Relaxed point defects in RbK2TbV2O8 (P-3m1)

Each is one defect in a periodic cell, named by the atoms that it adds and removes. Nearby atoms may have rearranged, and its site needn't be the most stable one. Unless it was free, the lattice is the bulk crystal's, which may come from another functional.

O in place of one Rb atom (K8O33Rb3Tb4V8, charge +2, atomic moments summing to 0.8 μB), loosely relaxed in r2SCAN:
56
Lattice="-5.9538 0 7.6366 -5.9538 0 -7.6366 0 -10.3124 0" pbc="T T T"
O -5.826 -3.595 -7.468
O -6.882 -0.508 -6.414
V -6.038 -3.317 -5.876
O -7.298 -9.719 -5.536
O -6.187 -1.431 -5.508
K -5.851 -6.918 -5.423
O -7.419 -4.144 -5.293
O -4.664 -3.833 -4.998
O -4.27 -9.292 -4.859
Tb -5.843 -10.205 -3.634
O -4.543 -6.172 -2.686
O -8.954 -3.361 -2.695
O -7.563 -0.933 -2.667
O -7.343 -5.993 -2.578
O -2.939 -3.446 -2.46
O -4.471 -1.092 -2.494
K -5.961 -3.513 -2.361
K -2.864 -8.597 -2.26
O -6.116 -8.521 -2.332
K -9.041 -8.621 -2.132
V -5.966 -6.819 -1.929
V -8.861 -1.812 -1.927
V -3.036 -1.845 -1.837
O -5.897 -6.555 -0.295
O -8.548 -2.039 -0.286
O -3.146 -1.916 -0.167
Rb -2.97 -5.25 -0.099
Rb -8.915 -5.065 -0.124
Rb -6.042 -0.057 0.123
O -5.911 -3.088 0.22
O -3.469 -8.687 0.294
O -8.747 -8.975 0.4
V -2.994 -8.762 1.858
V -5.971 -3.378 1.885
V -8.834 -8.579 2.002
O -8.931 -6.85 2.228
K -5.983 -6.855 2.306
O -7.439 -4.171 2.31
K -8.911 -1.557 2.263
O -4.611 -4.341 2.38
K -3.119 -1.831 2.445
O -2.733 -7.194 2.496
O -5.93 -1.854 2.711
O -4.197 -9.547 2.771
O -7.415 -9.246 2.763
Tb -2.986 -5.235 3.73
Tb -8.957 -5.149 3.695
Tb -5.955 -0.006 4.094
O -7.339 -6.071 4.878
O -4.512 -6.045 5.105
K -5.958 -3.427 5.225
O -5.914 -8.469 5.275
O -7.606 -0.956 5.271
O -4.38 -0.979 5.402
V -5.978 -6.796 5.692
O -6.169 -6.592 7.326

O in place of one Rb atom (K8O33Rb3Tb4V8, charge -2, atomic moments summing to 0.9 μB), loosely relaxed in r2SCAN:
56
Lattice="-5.9538 0 7.6366 -5.9538 0 -7.6366 0 -10.3124 0" pbc="T T T"
O -5.795 -3.688 -7.38
O -6.491 -1.597 -5.856
V -5.994 -3.403 -5.744
K -5.998 -7 -5.296
O -4.29 -9.364 -5.199
O -7.513 -4.083 -5.167
O -7.593 -9.264 -5.129
O -4.81 -4.622 -5.1
O -5.08 -2.235 -4.546
Tb -5.918 -0.174 -4.137
Tb -8.929 -5.114 -3.787
Tb -3.103 -5.073 -3.836
O -7.523 -1.046 -2.814
O -5.988 -8.54 -2.638
O -7.321 -6.067 -2.549
O -3.164 -3.307 -2.465
K -8.937 -8.631 -2.418
K -2.993 -8.594 -2.418
O -4.485 -6.159 -2.395
O -4.443 -0.711 -2.412
K -5.998 -3.506 -2.344
O -8.976 -3.401 -2.31
V -8.874 -1.696 -1.965
V -5.956 -6.97 -1.923
V -3.089 -1.65 -1.911
O -6.033 -7.087 -0.261
O -3.075 -1.665 -0.255
O -8.628 -1.423 -0.347
Rb -5.899 -10.195 -0.077
Rb -2.931 -5.115 -0.007
Rb -9.165 -5.268 0.052
O -3.105 -8.498 0.194
O -8.896 -8.327 0.18
O -5.833 -3.528 0.257
V -8.859 -8.525 1.831
V -3.043 -8.511 1.855
V -6.006 -3.413 1.907
K -8.743 -1.552 2.201
O -7.44 -9.393 2.343
K -3.087 -1.635 2.317
K -5.977 -6.826 2.368
O -7.515 -4.12 2.413
O -5.964 -1.756 2.427
O -4.432 -9.343 2.499
O -3.072 -6.866 2.45
O -8.812 -6.96 2.582
O -4.695 -4.246 2.681
Tb -5.984 -10.275 3.854
O -6.094 -8.389 5.01
O -7.612 -0.929 5.015
O -7.323 -5.854 5.108
O -4.354 -0.92 5.051
O -4.503 -6.092 5.191
K -6.001 -3.299 5.345
V -6.002 -6.799 5.718
O -6.062 -6.819 7.374

O in place of one K atom (K7O33Rb4Tb4V8, charge +1), loosely relaxed in r2SCAN:
56
Lattice="-5.9538 0 7.6366 -5.9538 0 -7.6366 0 -10.3124 0" pbc="T T T"
O -6.019 -3.599 -7.364
V -5.982 -3.442 -5.707
O -5.979 -1.76 -5.257
O -4.282 -9.505 -5.126
O -7.671 -9.45 -4.965
O -7.41 -4.147 -4.995
O -4.525 -4.125 -5.048
Tb -5.885 -10.295 -3.832
Tb -3.058 -5.152 -3.791
Tb -8.847 -5.142 -3.678
K -3.034 -8.578 -2.464
O -7.432 -1.018 -2.518
O -4.34 -0.919 -2.507
O -5.899 -8.531 -2.445
O -2.865 -3.314 -2.439
K -8.8 -8.592 -2.31
O -7.355 -6.066 -2.316
O -4.484 -6.039 -2.347
O -8.993 -3.364 -2.337
K -5.928 -3.449 -2.348
V -8.915 -1.678 -1.916
V -2.89 -1.661 -1.909
V -5.904 -6.903 -1.822
O -8.99 -1.472 -0.266
O -5.859 -6.997 -0.167
O -2.86 -1.582 -0.247
O -0.155 -7.463 -0.062
Rb -6.071 -0.147 -0.083
Rb -11.701 -0.156 -0.035
Rb -8.852 -5.206 0.139
Rb -3.118 -4.792 0.063
O -9.094 -8.356 0.235
O -2.448 -8.101 0.207
O -5.861 -3.581 0.286
O -1.402 -7.09 0.553
V -8.925 -8.568 1.877
V -5.929 -3.502 1.947
V -2.935 -8.533 1.962
O -4.353 -9.446 2.066
O -7.457 -9.431 2.288
K -6 -6.869 2.387
K -8.92 -1.736 2.356
K -2.945 -1.718 2.382
O -7.361 -4.275 2.545
O -5.927 -1.836 2.453
O -4.556 -4.309 2.649
O -8.8 -7.029 2.677
O -3.216 -7.114 2.842
Tb -5.942 -0.01 3.669
O -5.857 -8.367 4.89
O -4.286 -0.821 4.965
O -7.461 -0.814 5.062
O -7.296 -6.048 5.266
K -5.925 -3.437 5.295
O -4.553 -6.034 5.473
V -5.955 -6.923 5.782

O in place of one K atom (K7O33Rb4Tb4V8, charge -1), loosely relaxed in r2SCAN:
56
Lattice="-5.9538 0 7.6366 -5.9538 0 -7.6366 0 -10.3124 0" pbc="T T T"
O -6.018 -3.626 -7.383
V -5.928 -3.378 -5.734
O -5.843 -1.686 -5.351
O -7.518 -9.535 -5.221
O -4.221 -9.503 -5.083
O -4.485 -4.096 -5.086
O -7.34 -3.982 -4.935
Tb -5.9 -10.282 -3.864
Tb -8.841 -5.168 -3.772
Tb -3.017 -5.162 -3.806
O -7.479 -0.954 -2.566
O -5.921 -8.514 -2.494
O -2.858 -3.297 -2.524
O -4.39 -0.941 -2.498
K -8.872 -8.609 -2.372
K -2.967 -8.54 -2.429
O -4.532 -6.01 -2.384
K -5.942 -3.463 -2.362
O -8.944 -3.355 -2.4
O -7.392 -6.079 -2.328
V -8.895 -1.702 -1.877
V -2.933 -1.679 -1.898
V -5.934 -6.896 -1.844
O -5.899 -7.021 -0.189
O -2.956 -1.73 -0.237
O -8.848 -1.599 -0.219
Rb -11.788 -10.031 -0.017
Rb -2.814 -4.983 0.005
Rb -5.853 -0.027 -0.033
Rb -9.165 -5.293 0.088
O -2.971 -8.661 0.186
O -9.031 -8.496 0.216
O -5.868 -3.424 0.241
V -2.908 -8.648 1.837
V -8.878 -8.59 1.871
V -5.916 -3.48 1.901
O -2.286 -6.805 2.213
O -7.404 -9.4 2.33
O -4.279 -9.605 2.377
K -6.077 -6.831 2.381
K -8.877 -1.731 2.382
K -2.942 -1.723 2.393
O -7.333 -4.316 2.469
O -4.493 -4.276 2.512
O -5.96 -1.865 2.548
O -8.829 -7.004 2.576
O -3.542 -7.197 2.926
Tb -5.9 -10.284 3.766
O -5.857 -8.401 4.974
O -4.352 -0.88 5.146
O -7.513 -0.784 5.145
O -7.379 -6.01 5.185
O -4.552 -5.893 5.254
K -5.913 -3.398 5.261
V -5.935 -6.82 5.734
O -5.949 -6.998 7.375

O in place of one K atom (K7O33Rb4Tb4V8, charge -3), loosely relaxed in r2SCAN:
56
Lattice="-5.9538 0 7.6366 -5.9538 0 -7.6366 0 -10.3124 0" pbc="T T T"
O -5.921 -3.028 -7.576
Rb -5.962 -0.013 -7.593
V -5.954 -3.306 -5.924
O -7.432 -4.094 -5.497
O -4.492 -4.103 -5.437
O -7.579 -9.509 -5.08
O -5.953 -1.762 -5.092
O -4.272 -9.505 -5.008
Tb -3.374 -5.307 -3.873
Tb -8.389 -5.359 -3.819
Tb -5.953 -10.198 -3.736
O -6.121 -5.456 -3.421
O -8.797 -3.425 -2.567
O -3.073 -3.386 -2.565
K -9.015 -8.789 -2.389
K -2.944 -8.696 -2.397
O -7.521 -0.929 -2.434
O -4.388 -0.914 -2.413
O -5.948 -8.531 -2.345
O -4.17 -6.508 -2.33
K -5.919 -3.193 -2.316
O -7.841 -6.633 -2.18
V -6.006 -6.742 -2.043
V -8.911 -1.826 -1.893
V -2.98 -1.784 -1.884
O -5.941 -6.343 -0.399
O -8.921 -1.857 -0.232
O -2.954 -1.817 -0.223
Rb -9.03 -5.261 -0.064
Rb -2.975 -5.291 -0.071
Rb -5.942 -0.122 0.027
O -9.075 -8.838 0.211
O -2.883 -8.78 0.197
O -5.961 -3.177 0.23
V -8.928 -8.658 1.859
V -2.956 -8.654 1.856
V -5.962 -3.452 1.88
O -8.892 -6.996 2.316
O -2.975 -7.005 2.348
K -5.931 -6.74 2.266
O -7.45 -9.411 2.415
O -7.387 -4.281 2.426
O -4.542 -4.275 2.403
K -8.912 -1.824 2.402
K -3.001 -1.848 2.412
O -4.409 -9.426 2.453
O -5.959 -1.861 2.639
Tb -5.95 -0.003 3.832
O -7.351 -6.069 4.854
O -4.566 -6.072 4.851
K -5.937 -3.564 5.089
O -7.534 -0.958 5.128
O -4.376 -1.012 5.13
O -5.951 -8.548 5.189
V -5.95 -6.809 5.561
O -5.945 -6.543 7.203

O in place of one K atom (K7O33Rb4Tb4V8, charge -2, atomic moments summing to 0.9 μB), loosely relaxed in r2SCAN:
56
Lattice="-5.9538 0 7.6366 -5.9538 0 -7.6366 0 -10.3124 0" pbc="T T T"
Rb -5.938 -10.3 -7.606
V -5.979 -3.333 -5.862
O -7.49 -4.062 -5.457
O -4.571 -4.141 -5.225
O -7.576 -9.47 -5.068
O -5.969 -1.745 -5.128
O -4.269 -9.462 -5.016
Tb -8.657 -5.292 -3.889
Tb -3.114 -5.251 -3.935
Tb -5.942 -10.227 -3.781
O -6.476 -5.58 -3.345
O -8.87 -3.394 -2.581
O -2.98 -3.368 -2.584
O -4.291 -6.343 -2.471
O -7.495 -0.945 -2.459
O -4.376 -0.926 -2.451
K -8.972 -8.75 -2.405
K -2.969 -8.635 -2.414
K -5.886 -3.274 -2.38
O -5.961 -8.55 -2.334
O -7.837 -6.495 -2.147
V -5.96 -6.823 -2
V -8.902 -1.8 -1.898
V -2.956 -1.766 -1.901
O -5.87 -6.561 -0.349
O -8.885 -1.87 -0.237
O -2.935 -1.826 -0.241
Rb -2.956 -5.249 -0.094
Rb -9.161 -5.153 -0.049
Rb -5.936 -0.142 0.012
O -11.792 -3.173 0.117
O -9.039 -8.847 0.194
O -2.878 -8.787 0.18
O -5.882 -3.279 0.208
V -8.903 -8.652 1.84
V -2.961 -8.649 1.838
V -5.929 -3.465 1.863
O -8.814 -6.985 2.292
O -3.045 -6.995 2.317
K -5.923 -6.822 2.278
O -7.449 -9.43 2.417
O -4.402 -9.439 2.435
O -7.37 -4.285 2.403
O -4.53 -4.292 2.445
K -8.926 -1.776 2.389
K -2.991 -1.772 2.392
O -5.939 -1.868 2.585
Tb -5.935 -0.007 3.822
O -7.355 -6.086 4.939
O -4.581 -6.07 4.886
K -5.922 -3.515 5.129
O -4.364 -0.963 5.15
O -7.512 -0.925 5.13
O -5.938 -8.548 5.192
V -5.941 -6.837 5.616
O -5.914 -6.604 7.255

O in place of one Tb atom (K8O33Rb4Tb3V8, charge -1), loosely relaxed in r2SCAN:
56
Lattice="-5.9538 0 7.6366 -5.9538 0 -7.6366 0 -10.3124 0" pbc="T T T"
V -5.958 -3.63 -5.913
O -5.967 -1.974 -5.614
O -7.565 -9.361 -5.394
O -4.505 -4.278 -5.199
K -5.898 -7.2 -5.106
O -7.345 -4.292 -5.098
O -7.565 -0.958 -2.951
K -3.267 -8.75 -2.58
K -8.648 -8.65 -2.583
O -2.949 -3.32 -2.594
O -4.553 -5.926 -2.52
O -9.05 -3.329 -2.487
K -5.861 -3.207 -2.514
O -7.404 -5.943 -2.44
O -5.948 -8.283 -2.218
O -4.285 -0.96 -2.009
V -5.953 -6.659 -1.774
V -2.833 -1.776 -1.779
V -9.115 -1.796 -1.72
O -7.441 -0.979 -1.546
O -5.901 -6.491 -0.096
O -9.49 -2.023 -0.124
O -2.492 -2.012 -0.147
Rb -0.054 -10.266 0.027
Rb -5.721 -9.948 0.049
O -8.561 -8.447 0.032
Rb -8.926 -5.155 -0.013
Rb -2.932 -5.205 -0.02
O -3.131 -8.489 0.1
O -0.08 -3.976 0.065
O -6.01 -3.334 0.156
V -8.788 -8.528 1.699
V -3.003 -8.541 1.779
V -5.93 -3.396 1.826
O -10.192 -9.362 2.096
O -8.893 -6.933 2.417
O -4.508 -4.221 2.393
K -2.774 -1.643 2.401
O -7.44 -9.352 2.451
O -4.36 -9.379 2.498
O -2.963 -6.934 2.481
K -5.923 -6.816 2.476
O -7.297 -4.241 2.485
O -5.894 -1.796 2.494
K -9.241 -1.575 2.519
Tb -5.946 -10.283 3.793
Tb -8.912 -5.158 3.78
Tb -2.974 -5.155 3.795
O -5.933 -8.486 5.135
O -4.571 -6.043 5.142
O -7.513 -0.857 5.09
O -7.36 -6.071 5.167
K -5.997 -3.478 5.153
O -4.381 -0.813 5.213
V -5.951 -6.885 5.785
O -5.926 -6.944 7.457

O in place of one Tb atom (K8O33Rb4Tb3V8, charge -2, atomic moments summing to 0.8 μB), loosely relaxed in r2SCAN:
56
Lattice="-5.9538 0 7.6366 -5.9538 0 -7.6366 0 -10.3124 0" pbc="T T T"
O -5.991 -3.926 -7.552
V -5.957 -3.592 -5.909
O -5.98 -1.947 -5.574
O -7.553 -9.367 -5.328
O -4.508 -4.261 -5.163
K -5.892 -7.168 -5.111
O -7.364 -4.27 -5.098
O -7.454 -0.897 -2.949
K -3.254 -8.729 -2.59
K -8.735 -8.561 -2.576
O -2.928 -3.335 -2.563
O -4.543 -5.949 -2.498
O -9.028 -3.283 -2.498
K -5.817 -3.305 -2.538
O -7.401 -5.9 -2.398
O -5.992 -8.293 -2.313
O -4.317 -0.961 -2.162
V -5.959 -6.7 -1.776
V -2.879 -1.753 -1.799
V -9.107 -1.776 -1.71
O -7.377 -0.956 -1.613
O -5.877 -6.641 -0.1
O -9.463 -2.01 -0.122
O -2.655 -1.907 -0.149
Rb -5.651 -9.917 0.019
O -8.667 -8.498 0.021
Rb -8.984 -5.198 0.007
Rb -2.919 -5.187 -0.022
Rb -0.09 -10.223 0.054
O -3.057 -8.524 0.118
O -6.014 -3.328 0.159
V -8.806 -8.554 1.696
V -2.97 -8.557 1.801
V -5.927 -3.406 1.823
O -10.199 -9.363 2.157
O -7.44 -9.406 2.406
O -8.867 -6.954 2.432
O -4.514 -4.253 2.39
K -2.793 -1.654 2.381
O -4.341 -9.4 2.505
O -2.942 -6.942 2.505
K -5.927 -6.833 2.466
O -7.308 -4.232 2.478
O -5.853 -1.811 2.508
K -9.283 -1.565 2.565
Tb -5.968 -10.285 3.77
Tb -8.929 -5.162 3.783
Tb -2.954 -5.164 3.79
O -5.927 -8.476 5.078
O -7.501 -0.86 5.105
O -7.363 -6.069 5.182
O -4.565 -6.029 5.158
K -6.025 -3.478 5.187
O -4.345 -0.784 5.225
V -5.95 -6.893 5.78
O -5.922 -7.016 7.439

O in place of one V atom (K8O33Rb4Tb4V7, charge +1), loosely relaxed in r2SCAN:
56
Lattice="-5.9538 0 7.6366 -5.9538 0 -7.6366 0 -10.3124 0" pbc="T T T"
O -5.964 -3.511 -7.394
V -5.957 -3.428 -5.739
K -5.959 -6.889 -5.193
O -5.955 -1.769 -5.171
O -7.529 -9.398 -5.125
O -4.387 -9.402 -5.127
O -7.362 -4.219 -5.096
O -4.549 -4.222 -5.104
Tb -5.958 -0.034 -3.856
O -5.957 -8.281 -2.541
O -7.188 -6.18 -2.529
O -4.763 -6.175 -2.53
O -8.885 -3.368 -2.453
O -7.518 -0.877 -2.474
O -4.406 -0.876 -2.461
K -3.014 -8.584 -2.353
O -3.048 -3.371 -2.449
K -8.911 -8.582 -2.349
K -5.964 -3.492 -2.348
O -5.954 -6.88 -1.99
V -8.911 -1.726 -1.848
V -3.011 -1.729 -1.846
O -5.955 -6.89 -0.662
O -8.888 -1.723 -0.19
O -3.019 -1.726 -0.188
Rb -0.016 -10.256 0.002
Rb -9.059 -5.141 0.022
Rb -2.86 -5.131 0.027
Rb -5.965 -0.122 0.03
O -2.991 -8.554 0.247
O -8.924 -8.542 0.247
O -5.975 -3.447 0.252
V -8.929 -8.586 1.902
V -2.99 -8.588 1.903
V -5.96 -3.466 1.905
K -5.957 -6.923 2.255
K -8.93 -1.694 2.422
K -2.986 -1.693 2.422
O -7.513 -9.413 2.488
O -4.404 -9.414 2.493
O -8.925 -6.963 2.536
O -2.999 -6.961 2.524
O -7.371 -4.302 2.517
O -4.536 -4.296 2.494
O -5.958 -1.856 2.532
Tb -8.909 -5.147 3.813
Tb -3.01 -5.147 3.809
Tb -5.96 -10.31 3.857
O -5.964 -8.485 5.15
O -7.401 -6.059 5.194
O -4.544 -6.048 5.168
O -7.54 -0.942 5.173
O -4.384 -0.936 5.182
K -5.96 -3.411 5.277
V -5.963 -6.866 5.779
O -5.947 -6.887 7.436

O in place of one V atom (K8O33Rb4Tb4V7, charge -1), loosely relaxed in r2SCAN:
56
Lattice="-5.9538 0 7.6366 -5.9538 0 -7.6366 0 -10.3124 0" pbc="T T T"
O -5.966 -3.598 -7.443
V -5.961 -3.43 -5.786
O -5.958 -1.763 -5.335
O -7.563 -9.425 -5.13
O -4.362 -9.43 -5.143
O -7.381 -4.169 -5.109
O -4.543 -4.182 -5.103
K -5.971 -6.9 -4.873
Tb -8.937 -5.155 -3.782
Tb -2.985 -5.171 -3.795
Tb -5.961 -0.03 -3.79
O -5.922 -8.721 -2.491
O -4.477 -5.991 -2.482
O -7.483 -5.926 -2.482
O -2.827 -3.368 -2.45
O -9.136 -3.328 -2.47
O -7.528 -1.053 -2.523
O -4.396 -1.069 -2.535
K -8.692 -8.46 -2.358
K -3.171 -8.52 -2.362
K -5.971 -3.622 -2.353
O -5.897 -6.811 -1.792
V -8.971 -1.723 -1.842
V -2.964 -1.747 -1.848
O -5.845 -6.758 -0.533
O -8.902 -1.734 -0.177
O -3.037 -1.732 -0.183
Rb -0.019 -10.154 0.007
Rb -2.855 -5.159 0.019
Rb -9.07 -5.145 0.002
Rb -5.957 -0.164 -0.028
O -8.971 -8.579 0.206
O -2.944 -8.567 0.215
O -5.997 -3.309 0.221
V -8.928 -8.612 1.866
V -2.995 -8.605 1.875
V -5.966 -3.444 1.875
K -5.956 -6.894 2.305
O -7.495 -9.437 2.416
O -4.432 -9.429 2.417
O -7.371 -4.308 2.437
O -4.553 -4.305 2.387
K -8.944 -1.723 2.43
K -2.979 -1.72 2.433
O -8.891 -6.985 2.486
O -3.03 -6.981 2.495
O -5.954 -1.867 2.614
Tb -5.96 -10.285 3.851
O -5.978 -8.47 5.125
O -7.378 -6.054 5.2
O -4.595 -6.032 5.166
K -5.973 -3.424 5.229
O -7.542 -0.852 5.205
O -4.383 -0.806 5.221
V -5.97 -6.871 5.801
O -5.952 -6.92 7.468

O in place of one V atom (K8O33Rb4Tb4V7, charge -3), loosely relaxed in r2SCAN:
56
Lattice="-5.9538 0 7.6366 -5.9538 0 -7.6366 0 -10.3124 0" pbc="T T T"
O -5.899 -3.795 -7.483
V -5.945 -3.458 -5.843
O -5.979 -1.762 -5.6
O -4.401 -9.526 -5.253
O -7.383 -4.111 -5.116
O -4.529 -4.11 -5.051
O -7.697 -9.464 -4.853
K -6.022 -6.987 -4.262
Tb -2.989 -5.14 -3.768
Tb -5.938 -0.134 -3.807
O -4.386 -1.328 -2.688
O -7.75 -5.967 -2.562
O -7.515 -1.245 -2.628
O -5.895 -8.978 -2.472
O -2.531 -3.335 -2.526
O -9.196 -3.386 -2.381
K -8.48 -8.448 -2.294
O -4.44 -5.769 -2.348
K -6.192 -3.779 -2.314
K -3.46 -8.305 -2.026
V -2.906 -1.757 -1.927
V -9.004 -1.738 -1.929
O -5.425 -6.214 -1.25
O -3.066 -1.809 -0.264
O -9.004 -1.504 -0.27
O -4.73 -6.781 -0.15
Rb -11.821 -10.022 -0.077
Rb -9.174 -5.335 -0.086
Rb -6.02 -0.188 -0.113
Rb -2.692 -4.976 0.007
O -9.003 -8.365 0.245
O -6.225 -3.141 0.187
O -2.53 -8.854 0.287
V -6.078 -3.415 1.821
V -2.974 -8.67 1.875
V -9.002 -8.573 1.898
O -4.49 -9.486 2.228
K -5.908 -6.885 2.165
O -4.555 -4.091 2.227
K -9.009 -1.712 2.33
K -2.969 -1.716 2.347
O -7.532 -9.376 2.37
O -3.073 -7.014 2.394
O -7.354 -4.467 2.389
O -6.205 -1.877 2.637
O -9.091 -7.02 2.655
Tb -5.994 -10.249 3.752
Tb -3.047 -5.177 3.769
O -5.814 -8.475 5.03
O -4.825 -5.865 4.965
O -4.38 -0.87 4.985
O -7.532 -6.23 5.225
K -5.894 -3.364 5.19
O -7.566 -0.704 5.205
V -6.005 -6.883 5.697
O -5.841 -6.926 7.354

O in place of one V atom (K8O33Rb4Tb4V7, charge -2, atomic moments summing to 0.9 μB), loosely relaxed in r2SCAN:
56
Lattice="-5.9538 0 7.6366 -5.9538 0 -7.6366 0 -10.3124 0" pbc="T T T"
O -5.901 -3.797 -7.461
V -5.95 -3.466 -5.821
O -6.007 -1.775 -5.565
O -4.411 -9.488 -5.303
O -7.384 -4.144 -5.121
O -7.687 -9.476 -4.96
O -4.535 -4.12 -5.006
K -6.028 -6.964 -4.482
Tb -2.972 -5.119 -3.755
Tb -5.947 -0.092 -3.836
O -4.356 -1.313 -2.784
O -7.488 -1.178 -2.571
O -5.836 -8.885 -2.53
O -7.61 -5.918 -2.548
K -6.125 -3.645 -2.387
O -9.208 -3.329 -2.431
K -8.472 -8.42 -2.302
O -4.503 -5.966 -2.334
O -2.683 -3.449 -2.291
K -3.266 -8.499 -2.24
V -2.949 -1.775 -1.914
V -8.994 -1.695 -1.918
O -5.358 -5.979 -1.18
O -5.038 -6.979 -0.345
O -3.179 -1.559 -0.276
O -9.014 -1.535 -0.255
Rb -9.136 -5.251 -0.056
Rb -5.996 -0.176 -0.12
Rb -2.62 -5.281 0.087
O -2.648 -8.653 0.247
O -6.257 -3.266 0.179
O -8.924 -8.311 0.251
V -6.038 -3.436 1.817
V -8.988 -8.555 1.895
V -3.001 -8.638 1.869
O -4.521 -9.432 2.222
O -4.559 -4.225 2.184
K -5.942 -6.883 2.289
K -8.977 -1.68 2.32
K -2.987 -1.742 2.34
O -7.556 -9.399 2.41
O -3.079 -7.008 2.463
O -7.354 -4.373 2.509
O -6.027 -1.865 2.562
O -9.062 -7.008 2.694
Tb -5.969 -10.267 3.751
Tb -3.018 -5.157 3.835
O -4.753 -5.942 5.034
O -4.343 -0.777 5.023
O -5.924 -8.496 5.059
O -7.528 -0.871 5.141
O -7.494 -6.186 5.22
K -5.948 -3.396 5.218
V -6.001 -6.899 5.734
O -5.891 -6.943 7.394
Rb -5.966 -10.072 7.576

Rb in place of one O atom (K8O31Rb5Tb4V8, charge +1), loosely relaxed in r2SCAN:
56
Lattice="-5.9538 0 7.6366 -5.9538 0 -7.6366 0 -10.3124 0" pbc="T T T"
Rb -5.942 -0.187 -7.601
O -6.019 -3.24 -7.424
V -6.029 -3.37 -5.754
K -5.952 -7.017 -5.578
O -4.357 -9.422 -5.278
O -7.473 -9.419 -5.247
O -7.459 -4.175 -5.224
O -4.638 -4.238 -5.18
O -5.986 -1.789 -5.07
Tb -5.913 -10.252 -3.828
Tb -8.862 -5.14 -3.822
O -8.941 -3.267 -2.57
O -2.902 -3.321 -2.586
O -4.326 -0.897 -2.55
V -5.811 -6.843 -2.472
O -7.472 -0.854 -2.47
K -8.889 -8.599 -2.355
O -5.861 -8.568 -2.405
O -7.307 -5.943 -2.439
K -5.905 -3.351 -2.395
K -2.908 -8.608 -2.318
O -4.319 -5.996 -2.304
V -8.872 -1.678 -1.862
V -2.962 -1.734 -1.88
O -8.829 -1.817 -0.202
O -3.087 -1.823 -0.223
Rb -9.615 -4.652 -0.14
Rb -2.836 -4.967 -0.045
Rb -5.851 -0.166 0.01
O -8.575 -8.658 0.235
O -3.168 -8.59 0.249
O -5.85 -3.473 0.233
Rb -6.982 -6.232 0.295
V -8.852 -8.612 1.883
V -2.975 -8.609 1.897
V -5.95 -3.434 1.897
O -8.945 -6.94 2.347
O -7.424 -4.225 2.366
K -8.922 -1.697 2.427
K -2.985 -1.684 2.413
O -2.932 -6.983 2.515
O -4.344 -9.402 2.629
O -4.635 -4.353 2.556
O -5.93 -1.818 2.558
O -7.487 -9.317 2.691
K -5.698 -7.021 2.812
Tb -8.975 -5.157 3.739
Tb -5.924 -0.016 3.932
O -7.264 -6.076 4.877
O -4.482 -6.093 5.139
K -5.994 -3.401 5.165
O -5.909 -8.504 5.336
O -7.466 -0.903 5.276
O -4.345 -0.835 5.269
V -5.952 -6.808 5.731
O -6.107 -6.438 7.336

Rb in place of one O atom (K8O31Rb5Tb4V8, charge +3), loosely relaxed in r2SCAN:
56
Lattice="-5.9538 0 7.6366 -5.9538 0 -7.6366 0 -10.3124 0" pbc="T T T"
O -6.089 -3.38 -7.275
V -5.929 -3.462 -5.616
O -4.533 -9.481 -5.379
K -6.082 -7.106 -5.292
O -4.354 -4.048 -5.156
O -7.085 -4.566 -4.964
O -6.144 -1.851 -5.009
Tb -8.798 -5.175 -3.769
Tb -5.639 -0.174 -3.722
O -5.485 -8.492 -2.741
O -7.465 -0.663 -2.57
O -2.831 -3.381 -2.492
O -8.604 -3.322 -2.542
O -4.352 -6.008 -2.386
O -4.258 -0.956 -2.358
K -5.786 -3.56 -2.287
K -2.661 -8.698 -2.154
K -8.902 -8.608 -2.224
O -7.032 -6.364 -2.152
V -8.772 -1.672 -2.002
V -5.508 -7.083 -1.818
V -2.816 -1.793 -1.817
O -8.843 -1.668 -0.337
Rb -9.713 -4.478 -0.221
O -2.807 -1.901 -0.172
O -4.941 -7.521 -0.107
O -11.723 -6.715 -0.129
Rb -11.769 -0.312 -0.03
Rb -6.164 -0.263 0.02
Rb -2.694 -4.86 0.05
O -5.774 -3.651 0.325
O -8.524 -8.658 0.373
Rb -7.339 -6.109 0.496
O -2.457 -8.92 0.567
V -3.751 -8.151 1.233
V -8.965 -8.666 1.984
V -5.749 -3.45 1.977
O -4.605 -9.257 2.239
O -3.191 -6.893 2.267
K -8.75 -1.772 2.342
K -2.968 -1.4 2.318
O -5.925 -1.788 2.445
O -9.001 -7.022 2.562
O -4.285 -4.089 2.646
O -7.087 -4.35 2.652
O -7.716 -9.478 2.86
K -5.91 -6.913 2.956
Tb -8.823 -5.157 3.813
Tb -5.909 -0.008 3.85
O -4.271 -0.993 4.992
O -7.246 -6.123 5.205
O -4.422 -6.081 5.175
K -5.937 -3.416 5.202
O -7.355 -0.976 5.24
O -5.781 -8.535 5.289
V -5.825 -6.882 5.868
